Relaxed structures from a DFT study of Sb on Mo's site in free-standing monolayer 2H-MoSe2

They can include metastable forms and reference structures, such as a clean host or a free molecule. Learned potentials proposed many of the starting structures, and made any amorphous part.

A slab (Mo35SbSe72, charge -1), relaxed in HSE06:
108
Lattice="19.6876 0 0 -9.8438 17.05 0 0 0 19" pbc="T T F"
Se 9.844 1.894 7.85
Se -1.662 4.818 7.828
Se 1.66 4.815 7.829
Se -3.284 7.602 7.842
Se 3.284 7.602 7.842
Se 13.125 7.577 7.85
Se -4.901 10.404 7.842
Se -1.633 10.422 7.844
Se 1.634 10.423 7.844
Se 4.902 10.404 7.843
Se -6.502 13.202 7.829
Se 6.504 13.204 7.829
Se 0.001 13.252 7.844
Se -4.84 16.078 7.829
Se -1.617 16.092 7.842
Se 1.618 16.092 7.842
Se 4.84 16.079 7.828
Se 3.297 1.902 7.868
Se 6.577 1.891 7.854
Se 13.111 1.892 7.854
Se 16.391 1.903 7.868
Se -0.002 2.075 7.866
Se 4.927 4.748 7.854
Se 8.205 4.736 7.851
Se 11.482 4.736 7.85
Se 14.76 4.748 7.854
Se 0 7.604 7.851
Se 6.563 7.577 7.85
Se 9.844 7.575 7.851
Se 8.195 10.408 7.854
Se 11.494 10.407 7.854
Se -3.258 13.247 7.851
Se 3.259 13.247 7.851
Se 9.845 13.242 7.868
Se -8.042 16.008 7.862
Se 8.046 16.014 7.866
Mo 4.937 2.849 9.5
Mo 8.211 2.842 9.5
Mo 11.478 2.843 9.5
Mo 14.751 2.85 9.5
Mo -1.703 2.975 9.5
Mo 1.703 2.972 9.5
Mo -3.287 5.731 9.5
Mo -0.001 5.719 9.5
Mo 3.285 5.73 9.5
Mo 6.567 5.688 9.5
Mo 9.844 5.683 9.5
Mo 13.12 5.688 9.5
Mo -4.917 8.527 9.5
Mo -1.644 8.542 9.5
Mo 1.644 8.542 9.5
Mo 4.917 8.527 9.5
Mo 8.201 8.517 9.5
Mo 11.487 8.517 9.5
Mo -6.523 11.338 9.5
Mo 6.524 11.339 9.5
Mo 9.844 11.348 9.5
Mo -3.267 11.354 9.5
Mo 0 11.366 9.5
Mo 3.268 11.354 9.5
Mo -8.119 14.086 9.5
Mo 8.122 14.088 9.5
Mo -4.89 14.189 9.5
Mo -1.623 14.201 9.5
Mo 1.624 14.201 9.5
Mo 4.891 14.19 9.5
Sb -9.837 17.046 9.5
Mo -6.415 17.036 9.5
Mo -3.237 17.029 9.5
Mo 0 17.044 9.5
Mo 3.237 17.03 9.5
Mo 6.415 17.037 9.5
Se 3.297 1.902 11.132
Se 6.577 1.891 11.146
Se 13.111 1.892 11.146
Se 16.391 1.903 11.132
Se -0.003 2.075 11.134
Se 4.927 4.748 11.146
Se 8.205 4.736 11.149
Se 11.482 4.737 11.149
Se 14.76 4.748 11.146
Se 0 7.604 11.149
Se 6.563 7.577 11.15
Se 9.844 7.575 11.149
Se 8.195 10.408 11.146
Se 11.494 10.407 11.146
Se -3.257 13.247 11.149
Se 3.259 13.247 11.149
Se 9.845 13.242 11.133
Se -8.042 16.008 11.138
Se 8.046 16.014 11.134
Se 9.844 1.894 11.15
Se -1.662 4.818 11.172
Se 1.66 4.815 11.171
Se -3.284 7.602 11.158
Se 3.284 7.602 11.158
Se 13.125 7.577 11.15
Se -4.901 10.404 11.158
Se -1.633 10.422 11.156
Se 1.634 10.423 11.156
Se 4.902 10.404 11.158
Se -6.502 13.202 11.172
Se 6.504 13.204 11.171
Se 0.001 13.252 11.156
Se -4.841 16.078 11.171
Se -1.617 16.092 11.158
Se 1.618 16.092 11.158
Se 4.841 16.079 11.172

A slab (Mo35SbSe72, charge -2, net moment 1 μB), relaxed in r2SCAN+rVV10:
108
Lattice="19.822 0 0 -9.911 17.1663 0 0 0 19" pbc="T T F"
Se 6.616 1.902 7.848
Se 9.915 1.905 7.845
Se 13.213 1.902 7.848
Se -0.001 2.104 7.806
Se -1.662 4.845 7.825
Se 1.667 4.838 7.827
Se 4.958 4.775 7.848
Se 8.263 4.767 7.845
Se 11.567 4.767 7.845
Se 14.872 4.774 7.848
Se 6.61 7.629 7.845
Se 9.915 7.629 7.845
Se 13.22 7.629 7.845
Se -3.301 7.652 7.837
Se 0.004 7.66 7.84
Se 3.307 7.65 7.837
Se -4.933 10.479 7.837
Se -1.641 10.494 7.837
Se 1.648 10.494 7.838
Se 4.94 10.478 7.837
Se 8.256 10.487 7.848
Se 11.573 10.487 7.848
Se -6.546 13.303 7.826
Se -3.273 13.335 7.84
Se 0.003 13.343 7.837
Se 3.28 13.335 7.84
Se 6.555 13.304 7.827
Se -8.075 16.107 7.794
Se 8.093 16.117 7.809
Se -4.882 16.186 7.826
Se -1.63 16.201 7.837
Se 1.635 16.201 7.837
Se 4.886 16.185 7.825
Se 3.305 1.906 7.862
Se 16.527 1.904 7.867
Se 9.914 13.353 7.863
Mo 4.965 2.864 9.5
Mo 8.266 2.86 9.5
Mo 11.563 2.859 9.5
Mo 14.865 2.863 9.5
Mo -1.69 2.988 9.5
Mo 1.7 2.978 9.5
Mo 6.612 5.725 9.5
Mo 9.915 5.721 9.5
Mo 13.217 5.724 9.5
Mo -3.302 5.767 9.5
Mo 0.003 5.768 9.5
Mo 3.308 5.765 9.5
Mo -4.946 8.587 9.5
Mo -1.649 8.602 9.5
Mo 1.657 8.601 9.5
Mo 4.953 8.586 9.5
Mo 8.261 8.58 9.5
Mo 11.569 8.579 9.5
Mo -6.566 11.42 9.5
Mo -3.285 11.433 9.5
Mo 0.003 11.444 9.5
Mo 3.292 11.433 9.5
Mo 6.573 11.42 9.5
Mo 9.915 11.436 9.5
Mo -8.172 14.204 9.5
Mo 8.181 14.207 9.5
Mo -4.912 14.282 9.5
Mo -1.632 14.296 9.5
Mo 1.638 14.296 9.5
Mo 4.919 14.282 9.5
Mo -6.476 17.144 9.5
Mo -3.262 17.145 9.5
Mo 3.267 17.144 9.5
Mo 6.48 17.137 9.501
Sb -9.882 17.157 9.499
Mo 0.003 17.158 9.5
Se 3.305 1.906 11.138
Se 16.527 1.903 11.134
Se 9.914 13.353 11.138
Se 6.616 1.902 11.152
Se 9.915 1.905 11.156
Se 13.213 1.902 11.153
Se 0 2.103 11.194
Se -1.661 4.845 11.176
Se 1.667 4.838 11.174
Se 4.958 4.775 11.152
Se 8.263 4.767 11.155
Se 11.567 4.767 11.155
Se 14.872 4.774 11.153
Se 6.61 7.629 11.155
Se 9.915 7.629 11.155
Se 13.219 7.629 11.155
Se -3.301 7.652 11.164
Se 0.004 7.66 11.16
Se 3.307 7.65 11.164
Se -4.933 10.479 11.164
Se -1.641 10.494 11.163
Se 1.649 10.494 11.163
Se 4.94 10.479 11.163
Se 8.256 10.487 11.152
Se 11.573 10.487 11.152
Se -6.546 13.303 11.174
Se -3.273 13.335 11.16
Se 0.003 13.343 11.163
Se 3.28 13.335 11.16
Se 6.555 13.304 11.174
Se -8.076 16.107 11.206
Se 8.093 16.118 11.191
Se -4.882 16.186 11.174
Se -1.63 16.201 11.163
Se 1.635 16.201 11.164
Se 4.886 16.185 11.176

A slab (Mo35SbSe72, charge -2, net moment 1 μB), relaxed in HSE06:
108
Lattice="19.6876 0 0 -9.8438 17.05 0 0 0 19" pbc="T T F"
Se -0.005 2.092 7.816
Se -1.656 4.815 7.832
Se 1.653 4.809 7.831
Se -3.283 7.604 7.844
Se 0 7.608 7.848
Se 3.28 7.599 7.844
Se -4.903 10.41 7.844
Se -1.634 10.424 7.844
Se 1.634 10.423 7.844
Se 4.901 10.405 7.843
Se -6.505 13.214 7.832
Se -3.254 13.246 7.848
Se 3.256 13.245 7.848
Se 6.503 13.209 7.832
Se 0.001 13.253 7.844
Se -8.021 16.005 7.808
Se 8.032 15.999 7.813
Se -4.845 16.077 7.833
Se -1.617 16.092 7.843
Se 1.623 16.092 7.844
Se 4.853 16.076 7.831
Se 3.283 1.893 7.872
Se 6.572 1.89 7.855
Se 9.846 1.893 7.852
Se 13.12 1.89 7.855
Se 16.408 1.895 7.872
Se 4.921 4.743 7.855
Se 8.204 4.736 7.852
Se 11.485 4.736 7.852
Se 14.766 4.746 7.855
Se 6.561 7.577 7.852
Se 9.844 7.578 7.852
Se 13.126 7.58 7.852
Se 8.195 10.414 7.855
Se 11.491 10.417 7.855
Se 9.843 13.261 7.872
Mo 4.933 2.845 9.5
Mo 8.209 2.842 9.5
Mo 11.482 2.842 9.5
Mo 14.758 2.848 9.5
Mo -1.689 2.972 9.5
Mo 1.688 2.967 9.5
Mo -3.285 5.732 9.5
Mo -0.001 5.729 9.5
Mo 3.281 5.727 9.5
Mo 6.564 5.686 9.5
Mo 9.844 5.683 9.5
Mo 13.123 5.688 9.5
Mo -4.916 8.531 9.5
Mo -1.642 8.545 9.5
Mo 1.642 8.544 9.5
Mo 4.914 8.527 9.5
Mo 8.201 8.52 9.5
Mo 11.487 8.522 9.5
Mo -6.525 11.344 9.5
Mo 6.523 11.339 9.5
Mo -3.265 11.357 9.5
Mo 0 11.367 9.5
Mo 3.266 11.355 9.5
Mo 9.843 11.356 9.5
Mo -8.118 14.105 9.5
Mo 8.116 14.102 9.5
Mo -4.881 14.186 9.5
Mo -1.622 14.2 9.5
Mo 1.625 14.2 9.5
Mo 4.883 14.184 9.5
Sb -9.834 17.039 9.5
Mo -6.425 17.027 9.5
Mo -3.235 17.03 9.5
Mo 0.003 17.043 9.5
Mo 3.244 17.028 9.5
Mo 6.431 17.028 9.5
Se 3.283 1.893 11.128
Se 6.572 1.89 11.145
Se 9.846 1.893 11.148
Se 13.12 1.89 11.145
Se 16.408 1.895 11.128
Se 4.921 4.743 11.145
Se 8.204 4.736 11.148
Se 11.485 4.736 11.148
Se 14.766 4.746 11.145
Se 6.561 7.577 11.148
Se 9.844 7.578 11.148
Se 13.126 7.58 11.148
Se 8.195 10.414 11.145
Se 11.491 10.417 11.145
Se 9.843 13.261 11.128
Se -0.005 2.092 11.184
Se -1.656 4.815 11.168
Se 1.653 4.809 11.169
Se -3.283 7.604 11.156
Se 0 7.608 11.152
Se 3.28 7.599 11.156
Se -4.903 10.41 11.156
Se -1.634 10.424 11.156
Se 1.634 10.423 11.156
Se 4.901 10.405 11.157
Se -6.505 13.214 11.168
Se -3.254 13.246 11.152
Se 3.256 13.245 11.152
Se 6.503 13.209 11.168
Se 0.001 13.253 11.156
Se -8.021 16.005 11.192
Se 8.032 15.999 11.187
Se -4.845 16.077 11.167
Se -1.617 16.092 11.157
Se 1.623 16.091 11.156
Se 4.853 16.076 11.169

A slab (Mo35SbSe72, charge +2, net moment 1 μB), relaxed in rev-vdW-DF2:
108
Lattice="19.8217 0 0 -9.9108 17.1661 0 0 0 19" pbc="T T F"
Se 3.301 1.905 7.848
Se 6.619 1.911 7.827
Se 9.91 1.912 7.819
Se 13.196 1.91 7.824
Se 16.509 1.915 7.84
Se 0.007 2.129 7.832
Se 4.965 4.776 7.826
Se 8.262 4.77 7.823
Se 11.557 4.771 7.823
Se 14.853 4.776 7.826
Se -1.675 4.859 7.794
Se 1.675 4.871 7.788
Se -3.315 7.65 7.818
Se 6.611 7.626 7.818
Se 9.911 7.624 7.823
Se 13.208 7.626 7.817
Se -0.002 7.659 7.826
Se 3.312 7.653 7.818
Se -4.944 10.472 7.819
Se -1.649 10.493 7.816
Se 1.645 10.494 7.816
Se 4.94 10.473 7.818
Se 8.253 10.473 7.824
Se 11.564 10.476 7.827
Se -6.541 13.286 7.796
Se -3.28 13.335 7.829
Se -0.001 13.344 7.817
Se 3.277 13.336 7.826
Se 6.539 13.284 7.799
Se 9.913 13.339 7.841
Se -8.062 16.107 7.834
Se 8.074 16.106 7.834
Se -4.855 16.18 7.791
Se -1.628 16.207 7.82
Se 1.628 16.208 7.819
Se 4.862 16.187 7.798
Mo 9.91 0.007 9.5
Mo 4.965 2.867 9.5
Mo 8.266 2.862 9.499
Mo 11.553 2.863 9.499
Mo 14.847 2.866 9.5
Mo -1.717 3.012 9.5
Mo 1.702 3.035 9.5
Mo 6.612 5.728 9.498
Mo 9.909 5.721 9.498
Mo 13.208 5.729 9.499
Mo -3.313 5.754 9.498
Mo 0.001 5.75 9.498
Mo 3.311 5.756 9.498
Mo -1.661 8.599 9.498
Mo 1.657 8.601 9.498
Mo 4.961 8.579 9.498
Mo 8.256 8.574 9.499
Mo 11.565 8.574 9.499
Mo 14.857 8.578 9.499
Mo -6.585 11.42 9.5
Mo -3.295 11.428 9.499
Mo -0.002 11.443 9.498
Mo 3.291 11.431 9.499
Mo 6.582 11.416 9.5
Mo 9.906 11.425 9.501
Mo -8.161 14.173 9.502
Mo 8.158 14.183 9.502
Mo -4.93 14.292 9.501
Mo -1.634 14.301 9.5
Mo 1.634 14.301 9.5
Mo 4.926 14.288 9.501
Mo -6.431 17.122 9.502
Mo 6.451 17.139 9.501
Mo -3.271 17.155 9.5
Mo 3.267 17.159 9.5
Sb 9.909 17.163 9.502
Se 3.302 1.907 11.154
Se 6.62 1.912 11.173
Se 9.91 1.912 11.18
Se 13.196 1.911 11.175
Se 16.508 1.916 11.161
Se 0.007 2.13 11.169
Se 4.965 4.777 11.172
Se 8.262 4.77 11.174
Se 11.557 4.771 11.174
Se 14.853 4.777 11.172
Se -1.675 4.86 11.204
Se 1.675 4.873 11.21
Se -3.314 7.65 11.178
Se 6.611 7.626 11.179
Se 9.91 7.623 11.174
Se 13.208 7.625 11.18
Se -0.002 7.659 11.169
Se 3.311 7.653 11.178
Se -4.943 10.47 11.18
Se -1.648 10.492 11.181
Se 1.645 10.494 11.18
Se 4.939 10.472 11.179
Se 8.253 10.472 11.175
Se 11.564 10.474 11.173
Se -6.54 13.285 11.207
Se -3.278 13.334 11.171
Se 0 13.343 11.182
Se 3.277 13.336 11.173
Se 6.538 13.283 11.203
Se 9.913 13.338 11.163
Se -8.062 16.107 11.172
Se 8.073 16.106 11.169
Se -4.853 16.18 11.212
Se -1.627 16.207 11.18
Se 1.628 16.208 11.18
Se 4.861 16.187 11.203

A slab (Mo35SbSe72, charge +1, net moment 2 μB), relaxed in rev-vdW-DF2:
108
Lattice="19.8217 0 0 -9.9108 17.1661 0 0 0 19" pbc="T T F"
Se 3.311 1.912 7.847
Se 6.621 1.91 7.828
Se 9.91 1.911 7.822
Se 13.199 1.91 7.827
Se 16.51 1.911 7.847
Se 0 2.121 7.83
Se 4.965 4.779 7.828
Se 8.262 4.77 7.825
Se 11.558 4.77 7.825
Se 14.856 4.779 7.827
Se -1.675 4.862 7.798
Se 1.675 4.862 7.799
Se 6.61 7.627 7.822
Se 9.91 7.625 7.825
Se 13.21 7.627 7.822
Se -3.312 7.652 7.819
Se -0.001 7.659 7.827
Se 3.31 7.653 7.819
Se -4.94 10.473 7.819
Se -1.647 10.493 7.819
Se 1.645 10.493 7.819
Se 4.938 10.471 7.819
Se 8.254 10.476 7.827
Se 11.566 10.477 7.828
Se -6.538 13.284 7.798
Se -3.278 13.336 7.827
Se -0.001 13.344 7.819
Se 3.275 13.335 7.827
Se 6.535 13.282 7.798
Se 9.909 13.343 7.847
Se -8.073 16.105 7.83
Se 8.067 16.102 7.83
Se -4.862 16.185 7.799
Se -1.628 16.206 7.819
Se 1.626 16.206 7.819
Se 4.859 16.184 7.798
Mo 9.91 0.003 9.5
Mo 4.971 2.87 9.5
Mo 8.266 2.863 9.5
Mo 11.554 2.863 9.499
Mo 14.85 2.869 9.499
Mo -1.704 3.013 9.5
Mo 1.703 3.013 9.5
Mo 6.613 5.727 9.5
Mo 9.91 5.722 9.499
Mo 13.208 5.727 9.499
Mo -3.314 5.76 9.499
Mo 0 5.757 9.5
Mo 3.313 5.762 9.5
Mo -1.658 8.599 9.5
Mo 1.657 8.599 9.5
Mo 4.958 8.581 9.5
Mo 8.257 8.575 9.5
Mo 11.564 8.575 9.5
Mo 14.863 8.581 9.5
Mo -6.579 11.416 9.5
Mo -3.293 11.43 9.5
Mo -0.001 11.443 9.5
Mo 3.291 11.43 9.5
Mo 6.577 11.414 9.5
Mo 9.91 11.426 9.5
Mo -8.153 14.184 9.501
Mo 8.15 14.181 9.501
Mo -4.925 14.287 9.5
Mo -1.635 14.301 9.5
Mo 1.633 14.301 9.499
Mo 4.923 14.286 9.5
Mo -6.449 17.135 9.501
Mo 6.445 17.133 9.501
Mo -3.264 17.154 9.5
Mo 3.262 17.154 9.499
Sb 9.906 17.163 9.5
Se 3.311 1.912 11.154
Se 6.622 1.91 11.172
Se 9.91 1.911 11.177
Se 13.199 1.91 11.172
Se 16.509 1.911 11.153
Se -0.001 2.121 11.17
Se 4.965 4.779 11.172
Se 8.262 4.77 11.174
Se 11.558 4.77 11.174
Se 14.856 4.779 11.172
Se -1.676 4.862 11.202
Se 1.675 4.863 11.201
Se 6.61 7.627 11.177
Se 9.91 7.625 11.174
Se 13.21 7.627 11.177
Se -3.312 7.652 11.18
Se -0.001 7.659 11.172
Se 3.31 7.653 11.18
Se -4.94 10.472 11.18
Se -1.647 10.493 11.181
Se 1.645 10.493 11.18
Se 4.937 10.471 11.18
Se 8.254 10.476 11.172
Se 11.566 10.476 11.172
Se -6.538 13.284 11.202
Se -3.277 13.336 11.173
Se -0.001 13.344 11.18
Se 3.275 13.335 11.172
Se 6.534 13.282 11.202
Se 9.909 13.343 11.154
Se -8.073 16.105 11.17
Se 8.067 16.102 11.172
Se -4.861 16.185 11.202
Se -1.627 16.206 11.181
Se 1.626 16.206 11.18
Se 4.858 16.184 11.202

A slab (Mo35SbSe72, net moment 1 μB), relaxed in rev-vdW-DF2:
108
Lattice="19.8217 0 0 -9.9108 17.1661 0 0 0 19" pbc="T T F"
Se 6.615 1.909 7.831
Se 9.909 1.91 7.825
Se 13.198 1.909 7.829
Se 16.495 1.92 7.832
Se 0.016 2.126 7.821
Se -1.674 4.843 7.812
Se 4.962 4.779 7.829
Se 8.261 4.77 7.828
Se 11.559 4.771 7.826
Se 14.857 4.782 7.829
Se 1.677 4.874 7.801
Se 6.609 7.628 7.826
Se 9.911 7.627 7.828
Se 13.211 7.629 7.826
Se -3.309 7.651 7.819
Se -0.003 7.662 7.827
Se 3.308 7.657 7.82
Se -4.937 10.472 7.821
Se -1.646 10.494 7.821
Se 1.643 10.495 7.82
Se 4.933 10.471 7.819
Se 8.253 10.479 7.828
Se 11.565 10.482 7.83
Se -6.532 13.285 7.797
Se -3.274 13.334 7.828
Se 0 13.344 7.82
Se 3.274 13.338 7.826
Se 6.528 13.277 7.799
Se -8.078 16.108 7.84
Se 8.076 16.088 7.819
Se -4.86 16.18 7.797
Se -1.627 16.206 7.821
Se 1.63 16.206 7.818
Se 4.88 16.194 7.811
Se 3.302 1.905 7.855
Se 9.912 13.354 7.855
Mo 9.913 0 9.5
Mo 16.388 0.004 9.498
Sb 19.762 0.032 9.498
Mo 4.965 2.871 9.501
Mo 8.263 2.862 9.501
Mo 11.553 2.865 9.5
Mo 14.848 2.872 9.499
Mo 1.686 3.024 9.5
Mo 18.102 2.97 9.499
Mo 6.611 5.726 9.501
Mo 9.91 5.722 9.5
Mo 13.206 5.728 9.5
Mo -3.313 5.765 9.5
Mo 0.004 5.765 9.5
Mo 3.315 5.77 9.501
Mo -4.954 8.581 9.5
Mo -1.658 8.6 9.5
Mo 1.653 8.602 9.5
Mo 4.954 8.583 9.5
Mo 8.257 8.577 9.5
Mo 11.564 8.579 9.5
Mo -6.574 11.417 9.5
Mo -3.291 11.43 9.5
Mo -0.001 11.445 9.5
Mo 3.288 11.433 9.5
Mo 6.571 11.41 9.499
Mo 9.907 11.431 9.5
Mo -8.139 14.185 9.5
Mo 8.133 14.194 9.499
Mo -4.919 14.284 9.5
Mo -1.633 14.301 9.5
Mo 1.634 14.302 9.5
Mo 4.92 14.28 9.499
Mo -6.444 17.122 9.5
Mo -3.263 17.151 9.5
Mo 3.261 17.153 9.499
Se 3.301 1.905 11.145
Se 9.911 13.355 11.144
Se 6.615 1.909 11.17
Se 9.91 1.91 11.175
Se 13.199 1.909 11.169
Se 16.495 1.92 11.165
Se 0.015 2.125 11.177
Se -1.674 4.842 11.188
Se 4.962 4.779 11.172
Se 8.261 4.77 11.173
Se 11.559 4.77 11.174
Se 14.857 4.781 11.17
Se 1.676 4.873 11.2
Se 6.609 7.628 11.175
Se 9.911 7.627 11.173
Se 13.211 7.629 11.175
Se -3.309 7.651 11.181
Se -0.004 7.661 11.174
Se 3.308 7.657 11.181
Se -4.938 10.472 11.18
Se -1.646 10.494 11.18
Se 1.643 10.495 11.18
Se 4.933 10.472 11.18
Se 8.253 10.48 11.171
Se 11.565 10.483 11.17
Se -6.532 13.285 11.203
Se -3.274 13.334 11.173
Se 0 13.345 11.18
Se 3.274 13.338 11.173
Se 6.528 13.277 11.199
Se -8.078 16.108 11.158
Se 8.076 16.089 11.177
Se -4.86 16.18 11.203
Se -1.626 16.206 11.18
Se 1.631 16.206 11.181
Se 4.88 16.194 11.187

A slab (Mo35SbSe72, charge -1), relaxed in rev-vdW-DF2:
108
Lattice="19.8217 0 0 -9.9108 17.1661 0 0 0 19" pbc="T T F"
Se 3.31 1.909 7.849
Se 6.618 1.905 7.831
Se 9.911 1.907 7.827
Se 13.204 1.905 7.831
Se 16.513 1.909 7.849
Se 0 2.117 7.833
Se 4.959 4.777 7.831
Se 8.26 4.768 7.827
Se 11.562 4.768 7.827
Se 14.863 4.777 7.83
Se -1.673 4.857 7.805
Se 1.673 4.857 7.805
Se 6.608 7.629 7.826
Se 9.911 7.628 7.827
Se 13.215 7.629 7.826
Se -3.307 7.655 7.817
Se 0 7.661 7.825
Se 3.307 7.655 7.817
Se -4.934 10.474 7.818
Se -1.644 10.494 7.818
Se 1.645 10.494 7.819
Se 4.935 10.474 7.818
Se 8.253 10.482 7.832
Se 11.57 10.482 7.832
Se -6.54 13.288 7.807
Se -3.276 13.335 7.826
Se 0 13.342 7.819
Se 3.276 13.335 7.826
Se 6.54 13.288 7.807
Se -8.076 16.106 7.833
Se 8.076 16.106 7.834
Se -4.867 16.185 7.807
Se -1.627 16.201 7.818
Se 1.628 16.201 7.818
Se 4.867 16.185 7.806
Se 9.912 13.345 7.85
Sb 0.001 -0.001 9.502
Mo 4.967 2.867 9.5
Mo 8.265 2.861 9.499
Mo 11.557 2.862 9.499
Mo 14.855 2.867 9.499
Mo -1.703 3.002 9.5
Mo 1.704 3.002 9.501
Mo 6.611 5.726 9.498
Mo 9.911 5.721 9.498
Mo 13.211 5.726 9.498
Mo -3.31 5.771 9.498
Mo 0 5.766 9.499
Mo 3.31 5.771 9.499
Mo -4.95 8.585 9.498
Mo -1.655 8.602 9.498
Mo 1.655 8.602 9.498
Mo 4.951 8.585 9.498
Mo 8.257 8.577 9.499
Mo 11.565 8.577 9.499
Mo -6.567 11.413 9.5
Mo -3.288 11.43 9.499
Mo 0 11.443 9.498
Mo 3.288 11.431 9.499
Mo 6.567 11.413 9.5
Mo 9.911 11.431 9.501
Mo -8.162 14.189 9.502
Mo 8.162 14.189 9.502
Mo -4.916 14.282 9.501
Mo -1.633 14.297 9.499
Mo 1.633 14.298 9.499
Mo 4.916 14.282 9.5
Mo -6.458 17.139 9.502
Mo -3.256 17.146 9.5
Mo 3.257 17.147 9.5
Mo 6.459 17.139 9.501
Mo 0 17.16 9.499
Se 3.311 1.91 11.153
Se 6.619 1.905 11.168
Se 9.911 1.907 11.171
Se 13.204 1.906 11.168
Se 16.512 1.91 11.152
Se 0 2.119 11.169
Se 4.96 4.778 11.167
Se 8.261 4.769 11.17
Se 11.561 4.769 11.17
Se 14.862 4.778 11.167
Se -1.673 4.859 11.194
Se 1.673 4.859 11.194
Se 6.607 7.628 11.171
Se 9.911 7.627 11.17
Se 13.215 7.628 11.171
Se -3.306 7.655 11.179
Se 0 7.661 11.171
Se 3.307 7.655 11.179
Se -4.933 10.473 11.18
Se -1.644 10.493 11.178
Se 1.644 10.493 11.178
Se 4.934 10.473 11.18
Se 8.252 10.481 11.168
Se 11.57 10.481 11.168
Se -6.538 13.287 11.195
Se -3.274 13.334 11.172
Se 0 13.342 11.178
Se 3.275 13.334 11.172
Se 6.539 13.287 11.195
Se 9.911 13.343 11.154
Se -8.076 16.107 11.172
Se 8.075 16.107 11.171
Se -4.866 16.185 11.195
Se -1.627 16.201 11.18
Se 1.627 16.201 11.18
Se 4.866 16.185 11.195

A slab (Mo35SbSe72, charge -2, net moment 1 μB), relaxed in rev-vdW-DF2:
108
Lattice="19.8217 0 0 -9.9108 17.1661 0 0 0 19" pbc="T T F"
Se 6.612 1.903 7.833
Se 9.911 1.905 7.83
Se 13.211 1.903 7.833
Se 0 2.123 7.783
Se -1.664 4.847 7.809
Se 1.665 4.847 7.809
Se 4.954 4.775 7.833
Se 8.259 4.768 7.83
Se 11.564 4.768 7.83
Se 14.869 4.774 7.833
Se 6.606 7.63 7.83
Se 9.911 7.63 7.83
Se 13.217 7.63 7.83
Se -3.303 7.653 7.821
Se 0.001 7.663 7.824
Se 3.304 7.653 7.821
Se -4.935 10.479 7.821
Se -1.644 10.495 7.821
Se 1.645 10.495 7.821
Se 4.936 10.479 7.821
Se 8.254 10.489 7.832
Se 11.569 10.489 7.832
Se -6.546 13.301 7.809
Se -3.275 13.335 7.824
Se 0 13.343 7.821
Se 3.275 13.335 7.824
Se 6.546 13.301 7.809
Se -8.071 16.104 7.781
Se 8.073 16.105 7.784
Se -4.881 16.185 7.809
Se -1.631 16.201 7.821
Se 1.632 16.201 7.821
Se 4.881 16.184 7.809
Se 3.298 1.904 7.851
Se 16.525 1.904 7.852
Se 9.911 13.358 7.851
Sb 0.004 -0.001 9.5
Mo 4.961 2.864 9.5
Mo 8.263 2.86 9.5
Mo 11.56 2.86 9.5
Mo 14.861 2.864 9.5
Mo -1.691 2.99 9.5
Mo 1.693 2.99 9.5
Mo 6.609 5.725 9.5
Mo 9.911 5.722 9.5
Mo 13.214 5.725 9.5
Mo -3.305 5.768 9.5
Mo 0.001 5.771 9.5
Mo 3.306 5.768 9.5
Mo -4.948 8.587 9.5
Mo -1.652 8.603 9.5
Mo 1.654 8.603 9.5
Mo 4.949 8.587 9.5
Mo 8.257 8.581 9.5
Mo 11.566 8.581 9.5
Mo -6.568 11.42 9.5
Mo -3.287 11.433 9.5
Mo 0.001 11.444 9.5
Mo 3.288 11.433 9.5
Mo 6.569 11.419 9.5
Mo 9.911 11.438 9.5
Mo -8.168 14.206 9.5
Mo 8.168 14.205 9.5
Mo -4.913 14.281 9.5
Mo -1.634 14.296 9.5
Mo 1.635 14.296 9.5
Mo 4.914 14.281 9.5
Mo -6.475 17.137 9.5
Mo -3.263 17.145 9.5
Mo 3.263 17.145 9.5
Mo 6.476 17.136 9.501
Mo 0 17.158 9.5
Se 3.298 1.904 11.15
Se 16.525 1.904 11.149
Se 9.911 13.358 11.149
Se 6.612 1.903 11.168
Se 9.911 1.905 11.171
Se 13.211 1.903 11.168
Se 0 2.122 11.217
Se -1.664 4.847 11.192
Se 1.665 4.847 11.191
Se 4.954 4.774 11.168
Se 8.259 4.768 11.17
Se 11.564 4.768 11.17
Se 14.868 4.774 11.168
Se 6.606 7.63 11.171
Se 9.911 7.63 11.17
Se 13.217 7.631 11.171
Se -3.303 7.653 11.18
Se 0.001 7.663 11.176
Se 3.304 7.653 11.18
Se -4.935 10.479 11.179
Se -1.644 10.495 11.179
Se 1.645 10.495 11.179
Se 4.936 10.479 11.18
Se 8.254 10.489 11.168
Se 11.569 10.489 11.168
Se -6.546 13.301 11.191
Se -3.275 13.335 11.176
Se 0 13.343 11.179
Se 3.275 13.335 11.176
Se 6.546 13.301 11.191
Se -8.071 16.104 11.219
Se 8.074 16.105 11.217
Se -4.881 16.185 11.191
Se -1.631 16.201 11.179
Se 1.632 16.201 11.18
Se 4.881 16.184 11.192
